Relaxed structures: Pbam Ru5Si3(100) on P63/mmc Ru(10-11)

2 cells of Ru5Si3(100) on 6 of Ru(10-11), with [001] along [1-210]; the film is strained by +0.8% and −0.4% in the plane and +0.0% along its normal. The learned potential PET-MAD placed the film on the substrate, for up to three pairs of terminations. DFT then relaxed up to 6 Å on each side of the interface, with the rest of the substrate held and the rest of the film rigid, and the same atoms of each slab alone.

The interface (122 Ru and 30 Si atoms), relaxed in r2SCAN+rVV10:
152
Lattice="-8.0975 0 0 0 -9.7305 0 0 0 38.4" pbc="T T F"
Ru -5.4 -5.038 7.264
Ru -2.7 -5.038 7.264
Ru -0.001 -5.038 7.264
Ru -6.749 -0.173 7.264
Ru -4.05 -0.173 7.264
Ru -1.351 -0.173 7.264
Ru -6.748 -7.259 7.548
Ru -4.049 -7.259 7.548
Ru -1.35 -7.259 7.548
Ru -5.398 -2.393 7.548
Ru -2.699 -2.393 7.548
Ru 0 -2.393 7.548
Ru -5.4 -8.813 9.22
Ru -2.701 -8.813 9.22
Ru -0.002 -8.813 9.22
Ru -6.75 -3.947 9.22
Ru -4.051 -3.947 9.22
Ru -1.352 -3.947 9.22
Ru -5.399 -6.187 9.524
Ru -2.7 -6.187 9.524
Ru 0 -6.187 9.524
Ru -6.748 -1.321 9.524
Ru -4.049 -1.321 9.524
Ru -1.35 -1.321 9.524
Ru -6.749 -7.674 11.274
Ru -4.049 -7.674 11.274
Ru -1.35 -7.674 11.274
Ru -5.399 -2.808 11.274
Ru -2.7 -2.808 11.274
Ru -0.001 -2.808 11.274
Ru -6.748 -5.054 11.61
Ru -4.049 -5.054 11.61
Ru -1.35 -5.054 11.61
Ru -5.399 -0.189 11.61
Ru -2.7 -0.189 11.61
Ru -0.001 -0.189 11.61
Ru -5.405 -6.563 13.314
Ru -2.694 -6.563 13.315
Ru 0 -6.558 13.32
Ru -6.751 -1.667 13.315
Ru -4.049 -1.676 13.289
Ru -1.347 -1.667 13.316
Ru -5.413 -3.932 13.634
Ru -2.685 -3.932 13.633
Ru 0 -3.932 13.637
Ru -6.758 -8.797 13.655
Ru -4.049 -8.803 13.654
Ru -1.34 -8.797 13.655
Ru -4.048 -5.442 15.296
Ru -6.745 -5.407 15.364
Ru -1.352 -5.406 15.364
Ru -5.397 -0.53 15.369
Ru -2.7 -0.53 15.37
Ru 0 -0.542 15.429
Ru -4.048 -2.813 15.612
Ru -6.724 -2.757 15.672
Ru -1.373 -2.756 15.672
Ru -5.396 -7.674 15.758
Ru -2.701 -7.674 15.759
Ru 0 -7.661 15.763
Ru -5.362 -4.334 17.279
Ru -2.734 -4.334 17.279
Ru 0.001 -4.201 17.306
Ru -6.763 -9.231 17.444
Ru -1.333 -9.232 17.444
Ru -4.049 -9.18 17.51
Ru -4.048 -6.549 17.716
Ru -5.31 -1.72 17.659
Ru -2.786 -1.72 17.66
Ru -6.766 -6.52 17.774
Ru -1.33 -6.52 17.774
Ru -8.096 -1.74 18.141
Si -5.629 -8.03 19.28
Si -2.464 -8.031 19.281
Si -8.095 -4.998 19.443
Ru -6.236 -3.335 19.389
Ru -1.856 -3.336 19.389
Si -4.046 -4.613 19.53
Ru -8.095 -7.999 19.695
Ru -6.212 -0.681 19.796
Ru -1.879 -0.683 19.797
Ru -4.045 -6.777 20.446
Ru -4.045 -2.32 20.489
Ru -6.443 -5.833 20.781
Ru -1.648 -5.833 20.781
Ru -8.094 -2.338 20.812
Si -4.045 -0.051 21.166
Si -8.094 -0.055 21.275
Ru -6.004 -8.375 21.749
Ru -2.086 -8.375 21.749
Si -6.003 -3.555 21.767
Si -2.087 -3.555 21.767
Si -8.094 -7.035 22.258
Ru -4.045 -4.693 22.375
Ru -6.027 -1.295 22.468
Ru -2.063 -1.295 22.468
Ru -8.094 -4.424 22.606
Si -4.045 -7.122 22.762
Ru -4.045 -9.458 23.52
Ru -8.094 -9.431 23.536
Ru -6.178 -6.155 23.473
Ru -1.912 -6.155 23.473
Si -8.094 -2.143 23.642
Si -4.045 -2.161 23.659
Si -6.069 -8.356 24.34
Si -2.021 -8.356 24.34
Ru -6.007 -3.499 24.279
Ru -2.083 -3.499 24.279
Si -8.094 -4.821 24.986
Si -4.045 -4.821 24.986
Ru -6.069 -0.841 25.132
Ru -2.021 -0.841 25.132
Ru -8.094 -7.296 25.173
Ru -4.045 -7.296 25.173
Ru -6.069 -5.706 26.096
Ru -2.021 -5.706 26.096
Ru -8.094 -2.431 26.055
Ru -4.045 -2.431 26.055
Si -8.094 -9.686 26.242
Si -4.045 -9.686 26.242
Ru -6.068 -8.355 26.911
Ru -2.019 -8.355 26.911
Si -6.069 -3.5 26.885
Si -2.021 -3.5 26.885
Si -8.091 -7.085 27.633
Si -4.042 -7.085 27.633
Ru -6.069 -1.282 27.725
Ru -2.02 -1.282 27.725
Ru -8.093 -4.626 27.77
Ru -4.044 -4.626 27.77
Ru -8.091 -9.422 28.628
Ru -4.043 -9.422 28.628
Ru -6.066 -6.176 28.716
Ru -2.017 -6.176 28.716
Si -8.094 -2.231 28.699
Si -4.045 -2.231 28.699
Ru -6.07 -3.504 29.405
Ru -2.022 -3.504 29.405
Si -6.065 -8.399 29.551
Si -2.017 -8.399 29.551
Si -8.096 -4.706 30.223
Si -4.048 -4.706 30.223
Ru -8.089 -7.21 30.315
Ru -4.04 -7.21 30.315
Ru -6.067 -0.938 30.315
Ru -2.018 -0.938 30.315
Ru -8.092 -2.44 31.016
Ru -4.044 -2.44 31.016
Si -8.094 -9.552 31.076
Si -4.045 -9.552 31.076
Ru -6.072 -5.548 31.198
Ru -2.024 -5.548 31.198

The strained slab of Pbam Ru5Si3(100) alone (50 Ru and 30 Si atoms), relaxed in r2SCAN+rVV10:
80
Lattice="-8.0975 0 0 0 -9.7305 0 0 0 25.6" pbc="T T F"
Ru -6.025 -3.333 6.823
Ru -2.057 -3.333 6.823
Si -5.781 -8.147 6.924
Si -2.301 -8.147 6.924
Si -8.09 -4.53 7.092
Ru -8.089 -7.913 7.435
Si -4.041 -4.525 7.433
Ru -6.087 -0.769 7.424
Ru -1.995 -0.768 7.424
Ru -4.041 -6.871 7.812
Ru -6.476 -5.851 8.235
Ru -1.606 -5.852 8.235
Ru -8.09 -2.459 8.396
Si -4.041 -9.586 8.466
Ru -4.041 -2.271 8.497
Si -8.089 -0.124 8.684
Si -6.036 -3.559 9.205
Si -2.045 -3.559 9.204
Ru -6.012 -8.378 9.336
Ru -2.069 -8.378 9.336
Si -8.09 -7.051 9.815
Ru -4.041 -4.691 9.936
Ru -6.119 -1.271 10.008
Ru -1.963 -1.271 10.008
Ru -8.089 -4.492 10.119
Si -4.041 -7.14 10.158
Ru -4.041 -9.508 10.94
Ru -8.09 -9.401 10.998
Ru -6.149 -6.157 10.967
Ru -1.933 -6.157 10.967
Si -8.09 -2.158 11.147
Si -4.041 -2.209 11.093
Ru -6.004 -3.506 11.784
Ru -2.077 -3.506 11.784
Si -6.044 -8.362 11.871
Si -2.038 -8.362 11.871
Si -8.09 -4.832 12.49
Si -4.041 -4.832 12.49
Ru -6.065 -0.852 12.636
Ru -2.017 -0.852 12.636
Ru -8.09 -7.307 12.676
Ru -4.041 -7.307 12.676
Ru -6.065 -5.718 13.599
Ru -2.017 -5.718 13.599
Ru -8.09 -2.442 13.559
Ru -4.041 -2.442 13.559
Si -8.09 -9.697 13.745
Si -4.041 -9.697 13.745
Ru -6.064 -8.367 14.414
Ru -2.015 -8.367 14.414
Si -6.065 -3.511 14.389
Si -2.016 -3.511 14.389
Si -8.087 -7.096 15.137
Si -4.038 -7.096 15.137
Ru -6.064 -1.293 15.229
Ru -2.016 -1.293 15.229
Ru -8.088 -4.637 15.273
Ru -4.04 -4.637 15.273
Ru -8.087 -9.434 16.132
Ru -4.039 -9.434 16.132
Ru -6.062 -6.187 16.22
Ru -2.013 -6.187 16.22
Si -8.09 -2.242 16.202
Si -4.041 -2.242 16.202
Ru -6.066 -3.515 16.909
Ru -2.018 -3.515 16.909
Si -6.061 -8.411 17.055
Si -2.013 -8.411 17.055
Si -8.092 -4.717 17.727
Si -4.043 -4.717 17.727
Ru -8.085 -7.222 17.819
Ru -4.036 -7.222 17.819
Ru -6.063 -0.949 17.818
Ru -2.014 -0.949 17.818
Ru -8.088 -2.451 18.519
Ru -4.04 -2.451 18.519
Si -8.09 -9.563 18.579
Si -4.041 -9.563 18.579
Ru -6.068 -5.559 18.702
Ru -2.019 -5.559 18.702

The interface (122 Ru and 30 Si atoms), relaxed in r2SCAN+rVV10:
152
Lattice="-8.0975 0 0 0 -9.7305 0 0 0 38.4" pbc="T T F"
Ru -5.4 -5.038 7.23
Ru -2.7 -5.038 7.23
Ru -0.001 -5.038 7.23
Ru -6.749 -0.173 7.23
Ru -4.05 -0.173 7.23
Ru -1.351 -0.173 7.23
Ru -6.748 -7.259 7.514
Ru -4.049 -7.259 7.514
Ru -1.35 -7.259 7.514
Ru -5.398 -2.393 7.514
Ru -2.699 -2.393 7.514
Ru 0 -2.393 7.514
Ru -5.4 -8.813 9.186
Ru -2.701 -8.813 9.186
Ru -0.002 -8.813 9.186
Ru -6.75 -3.947 9.186
Ru -4.051 -3.947 9.186
Ru -1.352 -3.947 9.186
Ru -5.399 -6.187 9.49
Ru -2.7 -6.187 9.49
Ru 0 -6.187 9.49
Ru -6.748 -1.321 9.49
Ru -4.049 -1.321 9.49
Ru -1.35 -1.321 9.49
Ru -6.749 -7.674 11.239
Ru -4.049 -7.674 11.239
Ru -1.35 -7.674 11.239
Ru -5.399 -2.808 11.239
Ru -2.7 -2.808 11.239
Ru -0.001 -2.808 11.239
Ru -6.748 -5.054 11.576
Ru -4.049 -5.054 11.576
Ru -1.35 -5.054 11.576
Ru -5.399 -0.189 11.576
Ru -2.7 -0.189 11.576
Ru -0.001 -0.189 11.576
Ru -5.401 -6.543 13.271
Ru -2.698 -6.543 13.271
Ru -0.001 -6.531 13.281
Ru -6.756 -1.684 13.286
Ru -4.049 -1.68 13.26
Ru -1.343 -1.684 13.286
Ru -6.756 -8.795 13.604
Ru -4.049 -8.804 13.582
Ru -1.343 -8.795 13.604
Ru -5.411 -3.93 13.624
Ru -2.688 -3.93 13.624
Ru -0.001 -3.921 13.617
Ru -4.049 -5.386 15.347
Ru -5.423 -0.563 15.283
Ru -2.675 -0.563 15.283
Ru -6.77 -5.384 15.362
Ru -1.328 -5.384 15.362
Ru -0.001 -0.568 15.426
Ru -0.001 -7.684 15.647
Ru -5.435 -7.635 15.617
Ru -2.664 -7.635 15.616
Ru -4.049 -2.799 15.633
Ru -6.748 -2.8 15.722
Ru -1.351 -2.8 15.722
Ru -4.049 -9.095 17.145
Ru -6.709 -9.192 17.376
Ru -1.389 -9.192 17.376
Ru -5.365 -4.31 17.364
Ru -2.734 -4.31 17.364
Ru 0 -4.303 17.485
Ru -6.72 -6.623 17.61
Ru -1.378 -6.623 17.61
Ru -5.309 -1.617 17.644
Ru -2.789 -1.617 17.645
Ru -4.049 -6.515 17.791
Ru 0 -1.654 18.121
Ru 0 -8.123 19.305
Si -6.278 -2.901 19.292
Si -1.819 -2.901 19.292
Ru -4.048 -8.543 19.368
Ru -6.06 -5.392 19.607
Ru -2.037 -5.391 19.607
Ru -4.049 -3.565 19.883
Ru -6.193 -0.305 19.891
Ru -1.904 -0.305 19.892
Ru 0 -3.804 20.297
Si -6.058 -7.671 20.511
Si -2.038 -7.671 20.511
Si -4.048 -1.401 20.9
Si 0 -1.473 20.991
Ru -4.048 -6.242 21.086
Ru 0 -6.278 21.275
Ru 0.001 -8.976 21.813
Ru -6.05 -2.466 21.783
Ru -2.046 -2.466 21.783
Ru -4.048 -8.988 21.866
Si -6.088 -5.013 22.029
Si -2.008 -5.013 22.029
Ru -4.048 -4.066 22.806
Ru -6.062 -7.453 22.874
Ru -2.034 -7.454 22.874
Ru 0 -4.049 22.902
Si -6.085 -0.185 22.985
Si -2.011 -0.185 22.985
Ru -4.048 -1.452 23.635
Ru 0 -1.44 23.632
Si -4.048 -6.299 23.679
Si 0 -6.307 23.732
Si -6.061 -2.773 24.296
Si -2.035 -2.773 24.296
Ru -4.048 -8.529 24.487
Ru 0 -8.529 24.487
Ru -6.073 -5.253 24.528
Ru -2.024 -5.253 24.528
Ru -6.073 -0.388 25.41
Ru -2.024 -0.388 25.41
Ru -4.048 -3.663 25.451
Ru 0 -3.663 25.451
Si -6.073 -7.643 25.597
Si -2.024 -7.643 25.597
Ru -4.048 -6.319 26.277
Ru 0 -6.319 26.277
Si -4.048 -1.453 26.277
Si 0 -1.453 26.277
Si -6.071 -5.025 26.967
Si -2.023 -5.025 26.967
Ru -8.096 -8.967 27.099
Ru -4.047 -8.967 27.099
Ru -6.072 -2.572 27.093
Ru -2.023 -2.572 27.093
Ru -6.071 -7.343 28.066
Ru -2.022 -7.343 28.066
Ru -8.096 -4.135 28.066
Ru -4.047 -4.135 28.066
Si -6.072 -0.14 28.104
Si -2.023 -0.14 28.104
Ru -4.049 -1.46 28.749
Ru 0 -1.46 28.749
Si -8.095 -6.37 28.837
Si -4.046 -6.37 28.837
Si -6.072 -2.761 29.481
Si -2.023 -2.761 29.481
Ru -8.093 -8.633 29.738
Ru -4.045 -8.633 29.738
Ru -6.07 -5.142 29.828
Ru -2.022 -5.142 29.828
Ru -6.072 -0.511 30.492
Ru -2.024 -0.511 30.492
Si -6.069 -7.602 30.62
Si -2.02 -7.602 30.62
Ru -4.049 -3.641 30.631
Ru 0 -3.641 30.631
Ru -8.096 -6.208 31.166
Ru -4.047 -6.208 31.166
Si -8.095 -1.346 31.236
Si -4.047 -1.346 31.236

The strained slab of Pbam Ru5Si3(100) alone (50 Ru and 30 Si atoms), relaxed in r2SCAN+rVV10:
80
Lattice="-8.0975 0 0 0 -9.7305 0 0 0 25.6" pbc="T T F"
Ru -8.095 -8.393 6.903
Ru -4.046 -8.389 6.902
Si -6.072 -2.458 6.979
Si -2.022 -2.458 6.979
Ru -6.071 -5.127 7.071
Ru -2.023 -5.127 7.071
Ru -8.096 -3.717 7.723
Ru -4.047 -3.716 7.723
Si -6.07 -7.402 7.82
Si -2.022 -7.403 7.82
Ru -6.072 -0.188 7.838
Ru -2.023 -0.188 7.838
Si -8.096 -1.465 8.541
Si -4.047 -1.465 8.542
Ru -8.095 -6.312 8.704
Ru -4.046 -6.311 8.705
Ru -8.096 -8.95 9.387
Ru -4.048 -8.949 9.386
Si -6.071 -5.029 9.411
Si -2.022 -5.029 9.411
Ru -6.072 -2.51 9.426
Ru -2.022 -2.51 9.426
Ru -6.072 -7.422 10.291
Ru -2.023 -7.422 10.291
Ru -8.095 -4.093 10.352
Ru -4.047 -4.092 10.352
Si -6.071 -0.171 10.471
Si -2.023 -0.171 10.471
Si -8.096 -6.311 11.218
Si -4.047 -6.311 11.218
Ru -8.096 -1.425 11.172
Ru -4.047 -1.424 11.171
Si -6.071 -2.767 11.886
Si -2.023 -2.767 11.886
Ru -8.096 -8.528 11.996
Ru -4.047 -8.528 11.996
Ru -6.071 -5.253 12.037
Ru -2.023 -5.253 12.037
Ru -6.071 -0.388 12.919
Ru -2.023 -0.388 12.919
Ru -8.096 -3.663 12.96
Ru -4.047 -3.663 12.96
Si -6.071 -7.642 13.106
Si -2.023 -7.642 13.106
Ru -8.096 -6.318 13.786
Ru -4.047 -6.318 13.786
Si -8.096 -1.453 13.786
Si -4.047 -1.453 13.786
Si -6.07 -5.024 14.476
Si -2.021 -5.024 14.476
Ru -8.095 -8.966 14.607
Ru -4.046 -8.966 14.607
Ru -6.071 -2.572 14.601
Ru -2.022 -2.572 14.601
Ru -6.069 -7.342 15.575
Ru -2.021 -7.342 15.575
Ru -8.094 -4.134 15.575
Ru -4.045 -4.134 15.575
Si -6.071 -0.14 15.613
Si -2.022 -0.14 15.613
Si -8.093 -6.37 16.346
Si -4.044 -6.37 16.346
Ru -8.096 -1.459 16.258
Ru -4.047 -1.459 16.258
Si -6.07 -2.761 16.99
Si -2.022 -2.761 16.99
Ru -8.092 -8.633 17.247
Ru -4.043 -8.633 17.247
Ru -6.069 -5.141 17.337
Ru -2.02 -5.141 17.337
Ru -6.071 -0.51 18.001
Ru -2.022 -0.51 18.001
Si -6.067 -7.601 18.129
Si -2.019 -7.601 18.129
Ru -8.096 -3.641 18.14
Ru -4.048 -3.641 18.14
Ru -8.095 -6.207 18.674
Ru -4.046 -6.207 18.674
Si -8.094 -1.346 18.745
Si -4.045 -1.346 18.745

The interface (122 Ru and 30 Si atoms), relaxed in r2SCAN+rVV10:
152
Lattice="-8.0975 0 0 0 -9.7305 0 0 0 38.4" pbc="T T F"
Ru -5.4 -5.038 7.207
Ru -2.7 -5.038 7.207
Ru -0.001 -5.038 7.207
Ru -6.749 -0.173 7.207
Ru -4.05 -0.173 7.207
Ru -1.351 -0.173 7.207
Ru -6.748 -7.259 7.492
Ru -4.049 -7.259 7.492
Ru -1.35 -7.259 7.492
Ru -5.398 -2.393 7.492
Ru -2.699 -2.393 7.492
Ru 0 -2.393 7.492
Ru -5.4 -8.813 9.164
Ru -2.701 -8.813 9.164
Ru -0.002 -8.813 9.164
Ru -6.75 -3.947 9.164
Ru -4.051 -3.947 9.164
Ru -1.352 -3.947 9.164
Ru -5.399 -6.187 9.468
Ru -2.7 -6.187 9.468
Ru 0 -6.187 9.468
Ru -6.748 -1.321 9.468
Ru -4.049 -1.321 9.468
Ru -1.35 -1.321 9.468
Ru -6.749 -7.674 11.217
Ru -4.049 -7.674 11.217
Ru -1.35 -7.674 11.217
Ru -5.399 -2.808 11.217
Ru -2.7 -2.808 11.217
Ru -0.001 -2.808 11.217
Ru -6.748 -5.054 11.554
Ru -4.049 -5.054 11.554
Ru -1.35 -5.054 11.554
Ru -5.399 -0.189 11.554
Ru -2.7 -0.189 11.554
Ru -0.001 -0.189 11.554
Ru -5.4 -6.559 13.258
Ru -2.7 -6.555 13.251
Ru 0 -6.559 13.259
Ru -6.749 -1.683 13.263
Ru -4.048 -1.679 13.257
Ru -1.352 -1.679 13.257
Ru -6.749 -8.812 13.593
Ru -4.048 -8.792 13.588
Ru -1.352 -8.792 13.588
Ru -8.096 -3.934 13.573
Ru -5.402 -3.934 13.573
Ru -2.7 -3.941 13.577
Ru -6.749 -5.41 15.259
Ru -4.064 -5.399 15.271
Ru -1.336 -5.399 15.271
Ru -5.4 -0.541 15.367
Ru -2.7 -0.547 15.373
Ru 0 -0.541 15.367
Ru -2.7 -7.675 15.649
Ru -4.043 -2.783 15.634
Ru -1.357 -2.783 15.634
Ru -5.395 -7.647 15.659
Ru -0.005 -7.647 15.659
Ru -6.749 -2.827 15.653
Ru -6.749 -9.14 17.295
Ru -8.081 -4.302 17.331
Ru -5.417 -4.302 17.331
Ru -2.7 -4.329 17.27
Ru -4.031 -9.171 17.369
Ru -1.369 -9.171 17.369
Ru -4.045 -6.539 17.612
Ru -1.355 -6.539 17.612
Ru -6.749 -6.484 17.723
Ru -2.7 -1.784 17.671
Ru -8.049 -1.722 17.683
Ru -5.449 -1.721 17.682
Ru -4.053 -3.458 19.299
Ru -1.348 -3.458 19.299
Si -2.701 -7.473 19.395
Si -6.75 -7.731 19.645
Si -6.75 -4.645 19.571
Ru -6.75 -0.343 19.58
Ru -2.701 -0.092 19.572
Ru -4.834 -6.062 20.036
Ru -0.569 -6.062 20.036
Si -4.724 -1.35 20.177
Si -0.679 -1.349 20.176
Ru -4.753 -8.697 20.802
Ru -0.65 -8.697 20.803
Ru -6.75 -2.663 20.781
Si -2.701 -4.853 20.857
Ru -2.701 -2.168 21.256
Ru -2.701 -7.114 21.752
Ru -4.691 -3.882 21.826
Ru -0.711 -3.882 21.826
Ru -6.75 -7.093 21.911
Si -2.701 -9.567 22.108
Si -6.75 -9.424 22.131
Si -4.734 -6.052 22.668
Si -0.669 -6.052 22.668
Ru -4.872 -1.208 22.682
Ru -0.531 -1.208 22.682
Si -6.75 -2.636 23.248
Ru -4.679 -8.289 23.442
Ru -0.724 -8.289 23.443
Si -2.701 -2.525 23.547
Ru -6.75 -4.988 23.593
Ru -2.701 -5.044 23.561
Ru -2.701 -0.172 24.432
Ru -4.726 -3.436 24.464
Ru -0.677 -3.436 24.464
Ru -6.75 -0.096 24.483
Si -6.75 -7.415 24.61
Si -2.701 -7.415 24.61
Ru -4.726 -6.091 25.29
Ru -0.677 -6.091 25.29
Si -4.726 -1.226 25.29
Si -0.677 -1.226 25.29
Si -6.75 -4.767 25.97
Si -2.701 -4.767 25.97
Ru -4.726 -8.746 26.116
Ru -0.677 -8.746 26.116
Ru -6.75 -2.291 26.157
Ru -2.701 -2.291 26.157
Ru -6.751 -7.205 26.996
Ru -2.702 -7.205 26.996
Si -6.749 -9.681 27.075
Si -2.7 -9.681 27.075
Ru -4.726 -3.861 27.075
Ru -0.677 -3.861 27.075
Si -4.726 -6.09 27.832
Si -0.677 -6.09 27.832
Ru -4.726 -1.232 27.897
Ru -0.677 -1.232 27.897
Ru -6.75 -4.99 28.592
Ru -2.701 -4.99 28.592
Si -6.749 -2.517 28.648
Si -2.7 -2.517 28.648
Ru -4.727 -8.222 28.734
Ru -0.678 -8.222 28.734
Ru -6.751 -9.678 29.468
Ru -2.702 -9.678 29.468
Ru -4.726 -3.498 29.725
Ru -0.677 -3.498 29.725
Ru -4.724 -6.067 30.336
Ru -0.675 -6.067 30.336
Si -4.728 -1.153 30.333
Si -0.679 -1.153 30.333
Si -6.745 -7.486 30.434
Si -2.697 -7.486 30.434
Si -6.749 -4.5 30.886
Si -2.7 -4.5 30.886
Ru -6.752 -2.089 31.134
Ru -2.703 -2.089 31.134
Ru -4.718 -8.739 31.241
Ru -0.67 -8.739 31.241

The strained slab of Pbam Ru5Si3(100) alone (50 Ru and 30 Si atoms), relaxed in r2SCAN+rVV10:
80
Lattice="-8.0975 0 0 0 -9.7305 0 0 0 25.6" pbc="T T F"
Ru -4.007 -3.711 6.84
Ru -1.417 -3.715 6.835
Ru -2.704 -0.587 6.84
Si -6.752 -7.31 6.917
Si -2.707 -7.887 7.128
Ru -6.763 -9.709 7.348
Si -0.735 -1.552 7.591
Si -4.679 -1.541 7.589
Ru -4.72 -6.244 7.672
Ru -0.691 -6.245 7.672
Si -6.754 -4.79 7.688
Ru -6.753 -2.48 8.191
Ru -4.641 -8.83 8.275
Ru -0.774 -8.83 8.276
Si -2.706 -5.004 8.424
Ru -2.707 -2.515 8.761
Ru -6.755 -7.369 9.275
Ru -4.841 -4.055 9.307
Ru -0.572 -4.054 9.306
Si -2.708 -0.139 9.379
Ru -2.707 -7.311 9.482
Si -6.753 -9.684 9.691
Si -4.769 -6.225 10.182
Si -0.644 -6.224 10.181
Ru -4.827 -1.384 10.165
Ru -0.586 -1.383 10.163
Si -6.756 -2.843 10.631
Ru -4.782 -8.469 10.937
Ru -0.63 -8.468 10.937
Ru -2.706 -5.107 11.033
Ru -6.755 -5.221 11.078
Si -2.706 -2.605 11.102
Ru -2.706 -0.274 11.833
Ru -4.731 -3.586 11.948
Ru -0.682 -3.586 11.948
Ru -6.755 -0.31 12.004
Si -6.755 -7.566 12.094
Si -2.706 -7.566 12.094
Ru -4.731 -6.242 12.774
Ru -0.682 -6.242 12.774
Si -4.731 -1.377 12.774
Si -0.682 -1.377 12.774
Si -6.755 -4.917 13.454
Si -2.706 -4.917 13.454
Ru -4.731 -8.897 13.6
Ru -0.682 -8.897 13.6
Ru -6.755 -2.442 13.64
Ru -2.706 -2.442 13.64
Ru -6.756 -7.356 14.48
Ru -2.707 -7.356 14.48
Ru -4.731 -4.011 14.559
Ru -0.682 -4.011 14.559
Si -6.754 -0.101 14.559
Si -2.705 -0.101 14.559
Si -4.731 -6.24 15.316
Si -0.682 -6.24 15.316
Ru -4.731 -1.382 15.381
Ru -0.682 -1.382 15.381
Ru -6.755 -5.141 16.076
Ru -2.706 -5.141 16.076
Si -6.754 -2.667 16.132
Si -2.705 -2.667 16.132
Ru -4.732 -8.373 16.218
Ru -0.683 -8.373 16.218
Ru -6.756 -0.098 16.952
Ru -2.707 -0.098 16.952
Ru -4.731 -3.649 17.209
Ru -0.682 -3.649 17.209
Ru -4.729 -6.218 17.82
Ru -0.68 -6.218 17.82
Si -4.733 -1.304 17.817
Si -0.684 -1.304 17.817
Si -6.75 -7.637 17.918
Si -2.702 -7.637 17.918
Si -6.753 -4.651 18.369
Si -2.705 -4.651 18.369
Ru -6.756 -2.24 18.618
Ru -2.708 -2.24 18.618
Ru -4.723 -8.889 18.725
Ru -0.675 -8.889 18.725
